Relaxed point defects in RhTaO4 (Pnc2)

Each is one defect in a periodic cell, named by the atoms that it adds and removes. Nearby atoms may have rearranged, and its site needn't be the most stable one. Unless it was free, the lattice is the bulk crystal's, which may come from another functional.

Ta in place of one O atom (O63Rh16Ta17, charge +1), loosely relaxed in r2SCAN:
96
Lattice="0 9.2783 -5.6165 0 9.2783 5.6165 10.1902 0 -5.6165" pbc="T T T"
O 9.25 7.974 -9.134
O 8.174 5.77 -7.896
O 6.834 8.035 -7.817
O 8.579 10.431 -7.8
Ta 7.593 4.626 -6.556
Ta 7.619 13.877 -6.612
O 9.332 8.271 -6.467
Ta 7.477 9.296 -6.518
Ta 2.533 9.284 -6.424
O 9.245 3.548 -6.313
O 5.964 5.704 -6.297
O 4.189 8.206 -6.299
O 5.968 10.409 -6.323
O 9.152 12.858 -6.215
O 8.472 1.043 -4.997
O 6.771 3.542 -4.957
O 8.465 5.698 -5.016
O 6.847 8.168 -5.018
O 8.441 10.316 -4.998
O 6.779 12.874 -4.981
O 8.468 15.009 -5.008
O 3.329 5.728 -4.868
O 1.737 8.125 -4.947
Rh 5.057 13.919 -4.865
Rh 10.173 13.898 -4.858
Rh 5.061 4.649 -4.823
Rh 0.022 9.225 -4.839
Rh 5.096 9.242 -4.811
O 3.331 10.29 -4.82
Ta 7.679 2.328 -3.823
Ta 7.636 11.609 -3.779
Ta 7.509 16.126 -3.811
Ta 7.661 6.915 -3.736
O 0.991 5.737 -3.572
Ta 2.477 6.982 -3.551
O 9.29 7.999 -3.598
Ta 2.609 11.677 -3.621
O 5.88 15.187 -3.555
O 6.049 1.244 -3.465
O 9.31 3.377 -3.532
O 4.139 3.461 -3.453
O 6.021 5.852 -3.507
O 4.244 7.975 -3.522
O 6.019 10.522 -3.487
O 4.187 12.702 -3.491
O 9.278 12.651 -3.5
Ta 0.192 9.227 -2.376
O 2.045 8.588 -2.301
O 6.848 3.315 -2.196
O 8.479 5.828 -2.225
O 6.826 8.008 -2.226
O 8.463 10.544 -2.199
O 6.836 12.644 -2.194
O 3.335 1.27 -2.054
Rh 5.071 2.33 -2.052
Rh 0.04 6.703 -2.148
Rh 5.139 6.937 -2.05
Rh 10.185 6.912 -2.123
Rh 0.138 11.684 -2.086
O 1.813 12.75 -2.128
O 3.343 15.208 -2.097
O 1.702 3.431 -2.037
O 3.34 5.955 -2.03
O 3.39 10.629 -2.048
Rh 5.121 11.614 -2.003
Rh 10.181 11.598 -2.02
Rh 5.072 16.258 -2.022
Ta 7.695 9.246 -0.975
O 9.181 8.118 -0.934
Ta 2.593 4.665 -0.782
Ta 2.578 13.983 -0.781
O 4.183 3.528 -0.708
O 0.948 5.701 -0.706
O 6.012 5.72 -0.651
O 4.305 8.155 -0.686
Ta 2.878 9.377 -0.66
O 0.966 10.31 -0.737
O 6.029 10.37 -0.692
O 4.185 12.858 -0.694
O 0.88 14.974 -0.737
O 0.918 1.092 -0.645
O 1.788 8.25 0.638
O 6.825 8.236 0.616
O 1.701 3.5 0.719
Rh 0 4.622 0.734
O 3.338 5.717 0.744
O 1.708 12.805 0.683
Rh 0.009 9.284 0.77
Rh 5.145 9.322 0.807
O 3.454 10.489 0.822
O 0.943 5.861 2.034
Ta 2.516 7.003 1.995
O 4.18 8.074 2.125
O 0.91 10.493 2.117
Ta 2.472 11.694 2.07
O 1.702 8.064 3.5

Ta in place of one O atom (O63Rh16Ta17, charge +3), loosely relaxed in r2SCAN:
96
Lattice="0 9.2783 -5.6165 0 9.2783 5.6165 10.1902 0 -5.6165" pbc="T T T"
O 9.276 8.026 -9.074
O 8.456 5.865 -7.83
O 6.86 8.031 -7.78
O 8.518 10.472 -7.776
Ta 7.625 4.623 -6.616
Ta 2.556 9.289 -6.557
Ta 7.613 13.876 -6.587
O 9.331 8.318 -6.435
Ta 7.438 9.283 -6.442
O 9.249 3.553 -6.294
O 6.019 5.706 -6.305
O 4.19 8.21 -6.276
O 5.952 10.43 -6.314
O 9.179 12.92 -6.129
O 8.483 1.044 -4.982
O 6.812 3.559 -5.008
O 3.397 5.715 -4.964
O 8.462 5.678 -5.014
O 1.765 8.172 -4.963
O 6.846 8.162 -4.962
O 8.453 10.334 -4.986
O 6.792 12.876 -4.956
O 8.471 15.043 -4.953
Rh 5.1 4.624 -4.855
Rh 10.185 4.616 -4.856
O 3.37 10.306 -4.922
Rh 0.061 9.248 -4.817
Rh 5.107 9.268 -4.81
Rh 5.077 13.918 -4.844
Rh 10.176 13.968 -4.78
Ta 7.648 2.33 -3.843
Ta 2.62 6.946 -3.768
Ta 7.654 11.614 -3.764
Ta 7.516 16.18 -3.793
Ta 7.69 6.876 -3.713
Ta 2.626 11.654 -3.733
O 9.297 8 -3.571
O 6.019 1.267 -3.487
O 4.161 3.424 -3.502
O 9.28 3.4 -3.509
O 6.03 5.846 -3.512
O 0.985 5.861 -3.458
O 4.224 8.023 -3.469
O 6.024 10.521 -3.478
O 4.186 12.67 -3.508
O 5.961 15.142 -3.477
O 9.264 12.686 -3.439
Ta 0.089 9.436 -2.395
O 6.853 3.338 -2.193
O 8.485 5.83 -2.182
O 6.831 7.988 -2.194
O 3.284 10.477 -2.165
O 8.46 10.554 -2.178
O 6.773 12.632 -2.169
O 1.81 12.712 -2.196
O 3.358 1.283 -2.132
Rh 5.074 2.352 -2.057
O 1.713 3.414 -2.091
O 3.344 5.933 -2.117
Rh 10.188 6.918 -2.087
O 1.694 8.157 -2.144
O 3.376 15.197 -2.123
Rh 0.016 6.821 -2.027
Rh 5.141 6.916 -2.036
Rh 5.072 11.553 -2.014
Rh 10.185 11.594 -2.002
Rh 0.081 11.765 -2.037
Rh 5.094 16.257 -2.004
Ta 7.692 9.243 -0.98
Ta 2.579 4.672 -0.881
O 9.196 8.142 -0.882
Ta 2.556 13.938 -0.911
O 4.185 3.576 -0.702
O 0.913 5.695 -0.663
O 4.279 8.11 -0.675
Ta 2.817 9.283 -0.722
O 0.969 10.332 -0.735
O 6.005 10.344 -0.686
O 4.16 12.826 -0.687
O 0.896 14.972 -0.689
O 0.944 1.079 -0.629
O 6.023 5.733 -0.626
O 6.817 8.243 0.644
O 1.695 3.503 0.676
O 3.339 5.695 0.693
O 1.758 8.227 0.653
O 3.385 10.422 0.729
O 1.71 12.877 0.669
Rh 0.014 9.289 0.791
Rh 5.112 9.307 0.804
Ta 2.532 6.962 1.934
Ta 2.48 11.695 1.97
O 0.946 5.845 2.089
O 4.18 8.047 2.143
O 0.912 10.514 2.13
O 1.708 8.034 3.475

Ta in place of one O atom (O63Rh16Ta17, charge +5), loosely relaxed in r2SCAN:
96
Lattice="0 9.2783 -5.6165 0 9.2783 5.6165 10.1902 0 -5.6165" pbc="T T T"
O 9.289 8.011 -9.097
O 8.466 5.843 -7.843
O 6.867 8.023 -7.785
O 8.511 10.438 -7.772
Ta 7.626 4.616 -6.618
Ta 2.585 9.277 -6.586
Ta 7.647 13.877 -6.586
O 9.298 8.275 -6.396
Ta 7.384 9.278 -6.427
O 9.265 3.567 -6.288
O 6.024 5.701 -6.306
O 4.186 8.215 -6.267
O 5.928 10.447 -6.287
O 9.264 12.88 -6.215
O 8.471 1.058 -4.996
O 6.801 3.557 -5.009
O 3.395 5.718 -4.997
O 8.472 5.678 -5.013
O 1.743 8.228 -4.966
O 8.438 10.312 -4.986
O 6.826 12.875 -4.965
O 8.477 15.016 -4.962
Rh 5.096 4.631 -4.854
O 6.826 8.156 -4.938
Rh 0.022 9.302 -4.88
O 3.36 10.323 -4.929
Rh 5.108 13.937 -4.851
Rh 5.094 9.275 -4.789
Ta 7.598 2.321 -3.841
Ta 2.614 6.952 -3.819
Ta 7.659 11.607 -3.774
Ta 2.71 11.708 -3.751
Ta 7.53 16.174 -3.807
Ta 7.694 6.857 -3.725
O 5.999 1.253 -3.468
O 4.158 3.428 -3.497
O 9.257 3.401 -3.521
O 6.034 5.846 -3.503
O 0.982 5.851 -3.478
O 4.211 8.019 -3.459
O 9.283 8.019 -3.5
O 6.027 10.507 -3.452
O 4.248 12.713 -3.487
O 9.278 12.656 -3.461
O 5.972 15.151 -3.47
Ta 0.03 9.318 -2.286
O 6.868 3.331 -2.182
O 3.338 5.943 -2.153
O 8.495 5.861 -2.158
O 6.843 7.979 -2.168
O 1.694 8.158 -2.168
O 3.277 10.51 -2.169
O 8.48 10.531 -2.172
O 6.796 12.612 -2.168
O 1.762 12.705 -2.23
O 3.354 1.304 -2.131
O 1.706 3.42 -2.109
Rh 0.042 11.723 -2.107
O 3.371 15.205 -2.143
Rh 5.068 2.365 -2.043
Rh 0.024 6.771 -2.028
Rh 5.141 6.912 -2.036
Rh 5.087 11.565 -2.005
Rh 5.095 16.254 -2.003
Ta 7.635 9.272 -1.008
Ta 2.553 13.93 -0.952
Ta 2.588 4.668 -0.925
O 4.191 3.587 -0.679
O 6.037 5.707 -0.666
O 4.277 8.108 -0.673
O 9.264 8.181 -0.706
Ta 2.822 9.283 -0.745
O 0.924 10.303 -0.748
O 6.009 10.342 -0.662
O 4.161 12.839 -0.689
O 0.914 14.991 -0.665
O 0.924 1.115 -0.607
O 0.919 5.691 -0.639
O 1.757 8.238 0.64
O 6.816 8.237 0.643
O 1.719 12.872 0.64
O 1.717 3.528 0.682
O 3.354 5.702 0.672
O 3.379 10.417 0.715
Rh 0.001 4.62 0.78
Rh -0.001 9.281 0.825
Rh 5.101 9.29 0.82
Rh 0 13.939 0.808
Ta 2.534 6.955 1.893
Ta 2.485 11.696 1.944
O 0.907 5.898 2.129
O 0.913 10.515 2.138
O 4.167 8.051 2.161
O 1.702 8.049 3.477
Rh 0.003 6.96 3.604
Rh -0.001 11.593 3.619

Ta in place of one O atom (O63Rh16Ta17, charge -1), loosely relaxed in r2SCAN:
96
Lattice="0 9.2783 -5.6165 0 9.2783 5.6165 10.1902 0 -5.6165" pbc="T T T"
O 9.268 8.003 -9.149
O 8.258 10.168 -7.858
O 8.188 5.741 -7.846
O 6.831 7.966 -7.76
Ta 7.586 4.602 -6.472
O 9.344 8.286 -6.45
Ta 7.644 13.841 -6.534
O 9.271 3.568 -6.363
Ta 7.412 9.213 -6.397
Ta 2.52 9.283 -6.438
O 5.963 5.7 -6.294
O 4.17 8.198 -6.302
O 5.928 10.369 -6.325
O 9.217 12.82 -6.298
O 8.46 1.064 -5.002
O 8.474 5.734 -5.004
O 1.724 8.137 -4.965
O 8.415 10.294 -4.97
O 6.808 12.84 -4.952
O 8.47 14.991 -4.975
O 6.817 3.533 -4.899
O 6.761 8.084 -4.91
Rh 0.02 9.251 -4.854
Rh 5.079 13.907 -4.874
Rh 10.184 13.886 -4.886
Rh 5.093 4.642 -4.799
O 3.38 5.782 -4.822
Rh 5.054 9.231 -4.794
O 3.303 10.294 -4.846
Ta 7.761 2.288 -3.691
O 9.304 3.426 -3.66
Ta 7.677 6.884 -3.651
Ta 7.637 11.577 -3.701
Ta 7.553 16.122 -3.724
O 0.965 5.735 -3.578
O 9.28 8.01 -3.593
Ta 2.557 11.691 -3.626
O 5.902 15.172 -3.554
O 6.006 1.267 -3.532
O 4.155 3.45 -3.455
O 6.037 5.82 -3.467
Ta 2.418 7.015 -3.532
O 4.191 8.028 -3.452
O 6 10.503 -3.493
O 9.284 12.632 -3.549
O 4.224 12.67 -3.536
Ta 0.023 9.474 -2.371
O 1.912 8.614 -2.304
Rh 0.291 11.788 -2.267
O 8.497 5.792 -2.178
Rh 0.051 6.755 -2.157
O 6.83 7.989 -2.171
O 8.466 10.522 -2.166
O 6.848 12.647 -2.166
O 2.073 12.974 -2.211
O 3.338 1.257 -2.088
Rh 5.076 2.307 -2.07
O 6.859 3.3 -2.142
O 1.716 3.425 -2.085
Rh 10.188 6.91 -2.126
O 3.392 10.634 -2.077
O 3.342 15.257 -2.094
O 3.334 5.969 -2.049
Rh 5.129 6.933 -2.045
Rh 5.117 11.623 -2.016
Rh 5.074 16.25 -2.016
O 9.182 8.103 -0.928
Ta 7.686 9.228 -0.901
Ta 2.604 4.65 -0.817
O 0.983 5.723 -0.754
O 0.919 1.113 -0.673
O 4.2 3.524 -0.726
O 6.024 5.706 -0.687
O 4.267 8.138 -0.699
Ta 2.82 9.351 -0.731
O 0.968 10.343 -0.725
O 6.02 10.35 -0.72
O 4.221 12.876 -0.673
Ta 2.617 14.018 -0.738
O 0.897 15.001 -0.724
O 1.711 3.522 0.648
O 1.789 8.255 0.649
Rh 0.016 4.658 0.674
O 3.361 5.709 0.723
O 6.824 8.219 0.665
O 1.721 12.805 0.665
Rh 0.016 9.285 0.771
Rh 5.127 9.322 0.786
O 3.44 10.479 0.762
O 0.948 5.879 2.007
Ta 2.544 6.987 1.98
Ta 2.498 11.665 2.024
O 4.187 8.08 2.122
O 0.924 10.496 2.113
O 1.689 8.076 3.477
Rh -0.001 11.601 3.572

Ta in place of one O atom (O63Rh16Ta17, charge +2, atomic moments summing to 1 μB), loosely relaxed in r2SCAN:
96
Lattice="0 9.2783 -5.6165 0 9.2783 5.6165 10.1902 0 -5.6165" pbc="T T T"
O 9.257 8.002 -9.08
O 8.281 5.802 -7.881
O 6.84 8.039 -7.795
O 8.539 10.453 -7.784
Ta 7.608 4.618 -6.596
Ta 7.622 13.877 -6.608
Ta 2.542 9.288 -6.534
Ta 7.449 9.292 -6.482
O 9.316 8.308 -6.42
O 9.245 3.544 -6.281
O 5.998 5.705 -6.29
O 4.189 8.218 -6.276
O 5.959 10.435 -6.303
O 9.18 12.905 -6.153
O 8.476 1.037 -4.988
O 6.786 3.545 -4.978
O 3.385 5.724 -4.954
O 8.469 5.678 -5.011
O 1.756 8.166 -4.967
O 6.846 8.17 -4.982
O 8.449 10.333 -4.99
O 6.791 12.886 -4.964
O 8.474 15.036 -4.982
O 3.36 10.302 -4.895
Rh 5.067 13.922 -4.852
Rh 5.087 4.632 -4.837
Rh 0.044 9.245 -4.808
Rh 5.11 9.27 -4.809
Rh 10.184 13.955 -4.799
Ta 7.657 2.32 -3.843
Ta 7.652 11.62 -3.778
Ta 7.51 16.154 -3.81
Ta 7.682 6.89 -3.739
Ta 2.6 6.956 -3.739
Ta 2.63 11.659 -3.713
O 9.289 8.002 -3.567
O 6.028 1.251 -3.466
O 4.152 3.441 -3.474
O 9.285 3.378 -3.499
O 1.011 5.838 -3.492
O 6.029 5.849 -3.503
O 4.248 8.005 -3.494
O 6.027 10.526 -3.472
O 4.186 12.688 -3.497
O 9.273 12.677 -3.453
O 5.91 15.175 -3.516
Ta 0.134 9.336 -2.376
O 6.851 3.326 -2.19
O 8.481 5.835 -2.203
O 6.83 7.994 -2.209
O 1.862 8.343 -2.223
O 8.461 10.553 -2.185
O 6.792 12.635 -2.178
O 1.802 12.71 -2.174
O 3.349 1.284 -2.11
O 1.708 3.417 -2.08
O 3.34 5.95 -2.098
Rh 10.185 6.918 -2.095
O 3.334 10.537 -2.129
O 3.364 15.203 -2.12
Rh 5.071 2.346 -2.047
Rh 0.011 6.752 -2.024
Rh 5.143 6.926 -2.038
Rh 5.087 11.576 -2.006
Rh 10.184 11.596 -2.002
Rh 0.097 11.709 -2.044
Rh 5.083 16.259 -2.007
Ta 7.692 9.243 -0.989
Ta 2.585 4.664 -0.878
O 9.189 8.135 -0.887
Ta 2.557 13.948 -0.898
O 4.182 3.559 -0.693
O 4.288 8.121 -0.668
Ta 2.84 9.311 -0.727
O 0.967 10.324 -0.72
O 6.012 10.352 -0.681
O 4.166 12.841 -0.682
O 0.893 14.974 -0.701
O 0.932 1.079 -0.627
O 0.934 5.675 -0.638
O 6.022 5.727 -0.636
O 1.767 8.239 0.641
O 6.815 8.247 0.629
O 1.702 3.499 0.687
O 3.338 5.7 0.698
O 1.714 12.865 0.671
Rh 0.001 4.604 0.774
Rh 0.009 9.296 0.795
Rh 5.119 9.31 0.808
O 3.406 10.447 0.756
Ta 2.526 6.973 1.926
Ta 2.484 11.693 1.98
O 0.95 5.847 2.089
O 4.172 8.056 2.148
O 0.917 10.514 2.137
O 1.709 8.04 3.474

Ta in place of one O atom (O63Rh16Ta17, charge +4, atomic moments summing to 1 μB), loosely relaxed in r2SCAN:
96
Lattice="0 9.2783 -5.6165 0 9.2783 5.6165 10.1902 0 -5.6165" pbc="T T T"
O 9.286 8.021 -9.089
O 8.463 5.855 -7.839
O 6.864 8.028 -7.786
O 8.512 10.451 -7.774
Ta 7.626 4.619 -6.622
Ta 2.569 9.28 -6.575
Ta 7.632 13.873 -6.594
O 9.313 8.297 -6.416
Ta 7.405 9.283 -6.438
O 9.257 3.559 -6.291
O 6.023 5.702 -6.304
O 4.186 8.215 -6.27
O 5.937 10.442 -6.297
O 9.22 12.902 -6.171
O 8.473 1.049 -4.995
O 6.806 3.558 -5.011
O 3.396 5.716 -4.982
O 8.471 5.676 -5.017
O 1.757 8.206 -4.962
O 6.833 8.159 -4.952
O 8.444 10.322 -4.989
O 6.81 12.879 -4.962
O 8.473 15.028 -4.959
Rh 5.098 4.628 -4.854
Rh 0.037 9.277 -4.857
O 3.365 10.318 -4.924
Rh 5.099 9.274 -4.797
Rh 5.096 13.934 -4.848
Rh 10.182 13.956 -4.791
Ta 7.622 2.325 -3.849
Ta 2.62 6.949 -3.795
Ta 7.657 11.611 -3.775
Ta 7.524 16.179 -3.807
Ta 7.692 6.863 -3.727
Ta 2.687 11.69 -3.74
O 6.009 1.259 -3.475
O 4.159 3.427 -3.498
O 9.268 3.393 -3.516
O 6.03 5.847 -3.507
O 0.987 5.858 -3.467
O 4.217 8.023 -3.462
O 9.284 8.012 -3.531
O 6.026 10.515 -3.464
O 4.228 12.702 -3.491
O 5.969 15.15 -3.472
O 9.27 12.671 -3.45
Ta 0.056 9.37 -2.331
O 6.858 3.332 -2.191
O 8.487 5.845 -2.176
O 6.837 7.983 -2.186
O 1.696 8.16 -2.157
O 3.283 10.496 -2.165
O 8.471 10.539 -2.18
O 6.787 12.62 -2.169
O 1.786 12.705 -2.212
O 3.354 1.295 -2.129
O 1.709 3.418 -2.098
O 3.341 5.939 -2.135
Rh 10.186 6.937 -2.051
Rh 0.065 11.731 -2.076
O 3.374 15.203 -2.131
Rh 5.068 2.359 -2.049
Rh 0.022 6.794 -2.027
Rh 5.141 6.914 -2.036
Rh 5.082 11.559 -2.004
Rh 10.187 11.594 -2.001
Rh 5.095 16.256 -2.003
Ta 7.664 9.253 -1.005
Ta 2.585 4.669 -0.903
Ta 2.552 13.935 -0.933
O 9.224 8.151 -0.772
O 4.19 3.584 -0.687
O 4.277 8.107 -0.671
Ta 2.822 9.283 -0.733
O 0.945 10.314 -0.738
O 6.008 10.336 -0.671
O 4.16 12.833 -0.685
O 0.904 14.979 -0.678
O 0.933 1.096 -0.613
O 0.917 5.693 -0.649
O 6.033 5.722 -0.646
O 1.757 8.234 0.647
O 6.813 8.242 0.641
O 1.711 3.516 0.682
O 3.347 5.701 0.682
O 3.381 10.421 0.723
O 1.714 12.875 0.656
Rh 0 4.614 0.77
Rh 0.005 9.286 0.812
Rh 5.104 9.298 0.814
Ta 2.531 6.957 1.912
Ta 2.482 11.697 1.956
O 0.929 5.869 2.11
O 0.913 10.514 2.135
O 4.17 8.049 2.157
O 1.703 8.042 3.476

Ta in place of one O atom (O63Rh16Ta17, charge -2, atomic moments summing to 1 μB), loosely relaxed in r2SCAN:
96
Lattice="0 9.2783 -5.6165 0 9.2783 5.6165 10.1902 0 -5.6165" pbc="T T T"
O 9.269 8 -9.163
O 8.252 10.148 -7.861
O 8.179 5.75 -7.839
O 6.814 7.993 -7.801
Ta 7.588 4.599 -6.464
O 9.352 8.29 -6.468
Ta 7.652 13.844 -6.538
O 9.276 3.558 -6.368
Ta 7.36 9.21 -6.38
Ta 2.549 9.307 -6.372
O 5.96 5.684 -6.316
O 4.173 8.201 -6.343
O 5.921 10.413 -6.335
O 9.205 12.799 -6.262
O 8.45 1.061 -5.019
O 8.487 5.693 -5.001
O 6.925 7.915 -5.017
O 1.725 8.134 -4.952
O 8.401 10.275 -4.976
O 6.798 12.844 -4.958
O 8.469 14.992 -4.97
O 6.818 3.515 -4.904
Rh 0.012 9.247 -4.869
Rh 5.071 13.909 -4.878
Rh 10.186 13.893 -4.875
Rh 5.099 4.641 -4.803
O 3.397 5.794 -4.807
Rh 5.078 9.246 -4.821
O 3.131 10.398 -4.845
Ta 7.773 2.269 -3.682
O 9.31 3.418 -3.664
Ta 7.638 11.584 -3.717
Ta 7.547 16.128 -3.718
O 0.976 5.74 -3.574
Ta 7.699 6.863 -3.645
O 9.304 7.989 -3.588
Ta 2.54 11.723 -3.567
O 9.285 12.64 -3.55
O 5.906 15.159 -3.568
O 6.006 1.267 -3.537
O 4.148 3.46 -3.471
O 6.048 5.8 -3.452
Ta 2.437 7.025 -3.51
O 4.196 8.016 -3.463
O 6.015 10.518 -3.493
O 4.215 12.699 -3.514
Ta 0.01 9.469 -2.372
O 1.915 8.629 -2.303
Rh 0.268 11.782 -2.252
O 6.868 3.305 -2.152
O 8.544 5.76 -2.163
Rh 0.051 6.76 -2.162
O 6.83 7.989 -2.196
O 8.475 10.51 -2.185
O 6.861 12.638 -2.171
O 2.017 13.028 -2.181
O 3.339 1.265 -2.082
Rh 5.076 2.324 -2.086
O 1.715 3.429 -2.072
O 3.386 10.654 -2.051
O 3.345 15.245 -2.083
O 3.33 5.97 -2.03
Rh 5.127 6.925 -2.045
Rh 5.122 11.633 -2.013
Rh 5.071 16.247 -2.036
O 9.177 8.091 -0.935
Ta 7.687 9.224 -0.921
Ta 2.597 4.654 -0.777
O 0.977 5.728 -0.761
O 0.892 1.087 -0.717
O 4.196 3.531 -0.743
O 6.028 5.7 -0.686
O 4.268 8.149 -0.713
Ta 2.812 9.349 -0.718
O 0.957 10.345 -0.725
O 6.024 10.349 -0.729
O 4.216 12.877 -0.672
Ta 2.617 14.026 -0.704
O 0.909 15.027 -0.694
O 6.822 8.212 0.643
O 1.787 8.251 0.648
O 1.712 3.526 0.659
Rh 0.023 4.648 0.673
O 3.357 5.722 0.738
O 1.724 12.81 0.684
Rh 0.009 9.275 0.762
Rh 5.128 9.323 0.776
O 3.438 10.481 0.767
O 0.954 5.877 2.001
Ta 2.532 7.005 2.023
O 4.187 8.084 2.107
O 0.921 10.493 2.097
Ta 2.497 11.66 2.053
Rh 0.02 6.909 3.498
O 1.702 8.085 3.489
Rh 0 11.593 3.561

Ta in place of one Rh atom (O64Rh15Ta17, charge +2), loosely relaxed in r2SCAN:
96
Lattice="0 9.2783 -5.6165 0 9.2783 5.6165 10.1902 0 -5.6165" pbc="T T T"
O 9.33 8.049 -9.118
O 8.458 5.893 -7.787
O 6.86 8.026 -7.782
O 8.466 10.549 -7.768
Rh 10.186 11.618 -7.615
Ta 7.651 4.626 -6.59
Ta 2.625 9.268 -6.619
Ta 7.652 9.294 -6.561
Ta 7.658 13.944 -6.579
O 9.272 3.559 -6.276
O 6.031 5.707 -6.285
O 4.191 8.191 -6.276
O 9.264 8.199 -6.276
O 6.018 10.351 -6.28
O 9.278 12.859 -6.288
O 8.515 1.069 -4.956
O 6.823 3.582 -4.969
O 3.368 5.697 -4.965
O 8.471 5.687 -4.978
O 1.678 8.209 -4.955
O 6.817 8.235 -4.966
O 3.332 10.329 -4.967
O 8.47 10.348 -4.958
O 6.84 12.879 -4.975
O 8.476 15.014 -4.959
Rh 5.096 13.918 -4.853
Rh 5.096 4.639 -4.832
Ta 0.002 9.281 -4.767
Rh 5.092 9.29 -4.816
Rh 10.189 13.924 -4.819
Ta 7.644 6.951 -3.805
Ta 7.636 11.606 -3.78
Ta 7.586 16.201 -3.752
Ta 7.615 2.361 -3.738
Ta 2.576 6.917 -3.733
Ta 2.609 11.638 -3.747
O 6.03 1.24 -3.482
O 4.174 3.385 -3.478
O 9.27 3.391 -3.472
O 0.919 5.89 -3.475
O 6.016 5.896 -3.48
O 4.16 8.041 -3.48
O 9.262 8.03 -3.475
O 0.86 10.508 -3.5
O 6.011 10.536 -3.473
O 4.19 12.68 -3.499
O 9.266 12.67 -3.456
O 6.003 15.159 -3.501
O 3.389 1.256 -2.179
O 1.731 3.355 -2.16
O 6.831 3.397 -2.159
O 3.359 5.879 -2.156
O 8.459 5.923 -2.164
O 6.801 8.021 -2.182
O 3.331 10.529 -2.163
O 8.457 10.531 -2.152
O 6.811 12.647 -2.158
O 1.734 12.664 -2.167
O 3.381 15.187 -2.156
O 1.726 8.007 -2.149
Rh 5.104 2.324 -2.02
Rh 0.004 6.94 -1.998
Rh 5.086 6.954 -2.021
Rh 5.081 11.597 -2.016
Rh 5.111 16.237 -2.017
Ta 2.533 4.612 -0.957
Ta 7.57 9.287 -1.007
Ta 2.542 13.931 -0.968
Ta 2.54 9.262 -0.94
O 4.175 3.562 -0.675
O 0.912 5.695 -0.674
O 6.016 5.714 -0.679
O 4.173 8.202 -0.661
O 0.925 10.354 -0.662
O 6 10.361 -0.661
O 4.16 12.846 -0.666
O 0.917 14.995 -0.662
O 0.906 1.01 -0.634
O 9.281 8.266 -0.633
O 3.352 5.678 0.646
O 6.857 8.229 0.647
O 1.721 12.869 0.641
O 1.714 3.541 0.662
O 1.722 8.208 0.66
O 3.374 10.323 0.653
Rh 0.002 4.633 0.799
Rh 0 9.278 0.795
Rh 5.098 9.268 0.8
Ta 2.555 6.95 1.841
Ta 2.547 11.606 1.816
O 4.179 8.024 2.146
O 0.927 10.53 2.139
O 0.923 5.89 2.158
O 1.733 8.026 3.468
Rh -0.001 6.966 3.589
Rh 0 11.591 3.588

Ta in place of one Rh atom (O64Rh15Ta17, charge +1, atomic moments summing to 0.9 μB), loosely relaxed in r2SCAN:
96
Lattice="0 9.2783 -5.6165 0 9.2783 5.6165 10.1902 0 -5.6165" pbc="T T T"
O 9.321 8.052 -9.121
O 8.456 5.896 -7.784
O 6.862 8.031 -7.783
O 8.456 10.54 -7.773
Rh 10.186 11.61 -7.617
Ta 7.656 4.626 -6.588
Ta 2.623 9.265 -6.603
Ta 7.65 9.295 -6.556
Ta 7.662 13.941 -6.577
O 9.269 3.552 -6.28
O 6.031 5.707 -6.286
O 4.191 8.179 -6.268
O 9.26 8.199 -6.273
O 6.014 10.352 -6.28
O 9.27 12.858 -6.285
O 8.507 1.079 -4.962
O 6.823 3.582 -4.97
O 3.372 5.695 -4.963
O 8.473 5.685 -4.975
O 1.682 8.191 -4.958
O 6.816 8.233 -4.963
O 3.339 10.331 -4.959
O 8.471 10.353 -4.961
O 6.837 12.878 -4.973
O 8.475 15.025 -4.962
Rh 5.097 13.918 -4.855
Rh 5.097 4.638 -4.834
Ta 0.002 9.279 -4.769
Rh 5.093 9.289 -4.813
Rh 10.183 13.934 -4.825
Ta 7.647 6.95 -3.799
Ta 7.646 11.613 -3.775
Ta 7.614 2.359 -3.738
Ta 2.575 6.918 -3.734
Ta 2.604 11.635 -3.741
Ta 7.587 16.207 -3.749
O 6.026 1.237 -3.482
O 4.177 3.383 -3.485
O 9.267 3.388 -3.469
O 0.925 5.887 -3.468
O 6.014 5.898 -3.488
O 4.163 8.042 -3.475
O 9.261 8.031 -3.484
O 0.873 10.499 -3.508
O 6.009 10.543 -3.476
O 4.188 12.68 -3.502
O 9.253 12.695 -3.47
O 6.009 15.153 -3.502
O 3.382 1.251 -2.175
O 1.74 3.36 -2.163
O 6.832 3.4 -2.162
O 3.362 5.878 -2.156
O 8.451 5.922 -2.167
O 6.807 8.025 -2.181
O 3.332 10.528 -2.16
O 8.442 10.522 -2.162
O 6.81 12.649 -2.157
O 1.74 12.666 -2.168
O 3.378 15.184 -2.154
O 1.732 8.012 -2.149
Rh 5.101 2.324 -2.02
Rh 0.005 6.947 -1.999
Rh 5.09 6.953 -2.019
Rh 5.08 11.599 -2.017
Rh 10.186 11.586 -2.028
Rh 5.113 16.236 -2.018
Ta 2.532 4.616 -0.956
Ta 7.569 9.29 -0.997
Ta 2.536 13.931 -0.962
Ta 2.542 9.262 -0.934
O 4.175 3.564 -0.676
O 0.918 5.694 -0.666
O 6.017 5.713 -0.679
O 4.174 8.2 -0.661
O 0.927 10.352 -0.664
O 5.998 10.371 -0.656
O 4.161 12.847 -0.667
O 0.923 15.007 -0.672
O 0.913 1.005 -0.632
O 9.279 8.267 -0.638
O 3.355 5.68 0.649
O 1.717 12.871 0.646
O 1.717 3.535 0.659
O 1.722 8.205 0.66
O 6.848 8.226 0.65
O 3.371 10.325 0.659
Rh 0.005 4.625 0.798
Rh 0 9.279 0.793
Rh 5.096 9.269 0.801
Ta 2.549 6.945 1.848
Ta 2.541 11.608 1.827
O 0.93 5.875 2.147
O 4.183 8.018 2.141
O 0.925 10.53 2.132
O 1.745 8.036 3.459
Rh 0.002 6.972 3.584
